Relaxed structures from a DFT study of the aqueous cleavage of the Si-N bond of SiF3-N(SiH3)2 (a cluster model of silicon nitride) by OH⁻; 3 further explicit waters

They can include metastable forms and fragments. Learned potentials proposed many of the starting structures.

The reactants' complex (3 F, 13 H, 1 N, 4 O and 3 Si atoms, charge -1, singlet), relaxed in B3LYP-D4 in a continuum of water:
24
pbc="F F F"
F 2.046 -0.063 3.128
Si 0.778 0.169 2.19
F -0.079 1.308 2.894
F -0.038 -1.192 2.314
N 1.186 0.605 0.623
Si 2.219 -0.439 -0.37
Si 0.772 2.186 -0.063
O -2.659 0.402 1.106
O -1.964 -1.001 -0.98
O -0.477 -2.996 -0.19
O -1.005 0.464 -2.911
H 3.491 0.263 -0.659
H 2.482 -1.661 0.423
H 1.54 -0.766 -1.64
H 1.393 2.208 -1.406
H 1.339 3.265 0.778
H -0.693 2.354 -0.159
H -2.436 1.318 0.891
H -2.777 -1.391 -1.332
H -1.056 -2.214 -0.491
H -2.385 -0.131 0.282
H -0.241 -2.786 0.724
H -0.074 0.216 -2.998
H -1.362 -0.118 -2.154

The products' complex (3 F, 13 H, 1 N, 4 O and 3 Si atoms, charge -1, singlet), relaxed in B3LYP-D4 in a continuum of water:
24
pbc="F F F"
F -1.164 -0.967 3.073
Si -0.792 0.478 2.388
F -2.194 1.158 3.098
F 0.582 -0.251 1.675
N -0.372 -1.016 -1.324
Si -0.208 -0.396 -2.923
Si 0.149 -2.522 -0.665
O 0.301 2.517 -0.712
O 2.457 0.8 -0.022
O -1.368 0.804 0.847
O 0.215 1.515 3.212
H -0.258 -1.535 -3.875
H 1.071 0.327 -3.168
H -1.316 0.548 -3.216
H -0.745 -2.93 0.447
H 1.544 -2.516 -0.146
H 0.091 -3.541 -1.746
H 1.134 2.016 -0.58
H 2.57 0.158 -0.739
H 1.83 0.368 0.596
H -0.349 1.982 -0.214
H -2.255 1.193 0.83
H -0.253 2.141 3.784
H -0.671 -0.331 -0.617

An intermediate (3 F, 13 H, 1 N, 4 O and 3 Si atoms, charge -1, singlet), relaxed in B3LYP-D4 in a continuum of water:
24
pbc="F F F"
F -0.372 -1.818 1.936
Si -0.46 -0.129 1.643
F -0.582 1.577 1.429
F -0.737 0.098 3.252
N 1.185 -0.115 1.04
Si 1.891 1.398 0.538
Si 2.055 -1.62 0.921
O -0.761 0.848 -2.696
O -1.782 -0.398 0.657
O -2.727 1.662 -0.934
O -1.101 -1.688 -1.678
H 1.994 2.396 1.631
H 1.19 2.021 -0.614
H 3.279 1.119 0.085
H 1.405 -2.599 0.013
H 2.3 -2.272 2.232
H 3.39 -1.325 0.338
H -2.062 1.444 -1.633
H -1.354 -1.343 -0.787
H 0.062 1.218 -2.339
H -2.152 0.398 0.207
H -3.585 1.44 -1.326
H -0.304 -2.218 -1.524
H -0.771 -0.093 -2.391

An intermediate (3 F, 13 H, 1 N, 4 O and 3 Si atoms, charge -1, singlet), relaxed in B3LYP-D4 in a continuum of water:
24
pbc="F F F"
F 0.329 1.353 2.816
Si -0.333 1.752 1.373
F -1.032 3.11 2.04
F 0.63 2.65 0.408
N 0.709 0.115 0.657
Si 2.32 0.487 -0.041
Si 0.711 -1.274 1.798
O -1.718 1.135 0.808
O -2.728 0.342 -2.95
O 0.516 -1.599 -2.49
O -1.445 -0.719 -0.896
H 2.155 1.149 -1.347
H 3.064 1.322 0.924
H 3.034 -0.802 -0.213
H 0.894 -2.506 0.998
H 1.847 -1.108 2.727
H -0.582 -1.319 2.509
H -1.681 0.352 0.126
H -3.435 0.884 -2.572
H -2.271 -0.075 -2.155
H -0.232 -1.291 -1.9
H 1.029 -2.206 -1.937
H 0.078 -0.222 -0.115
H -1.861 -1.529 -0.568

An intermediate (3 F, 13 H, 1 N, 4 O and 3 Si atoms, charge -1, singlet), relaxed in B3LYP-D4 in a continuum of water:
24
pbc="F F F"
F 0.849 0.614 2.069
Si -0.208 0.179 0.797
F -1.527 0.541 1.815
F -1.25 -0.658 -0.243
N -0.281 1.788 -0.023
Si -1.362 2.986 0.576
Si 0.712 2.029 -1.41
O 1.105 -2.489 -1.78
O -0.134 -3.795 0.256
O -0.225 -1.623 1.814
O 1.141 -0.42 -0.132
H -2.803 2.642 0.421
H -1.157 4.253 -0.181
H -1.143 3.319 2.01
H 2.174 2.041 -1.129
H 0.476 1.049 -2.503
H 0.4 3.368 -1.987
H 1.122 -1.667 -1.21
H 0.262 -3.421 -0.574
H -1.028 -4.077 0.009
H 0.545 -2.264 -2.538
H 0.533 -1.692 2.415
H 1.995 -0.266 0.294
H -0.197 -2.437 1.231
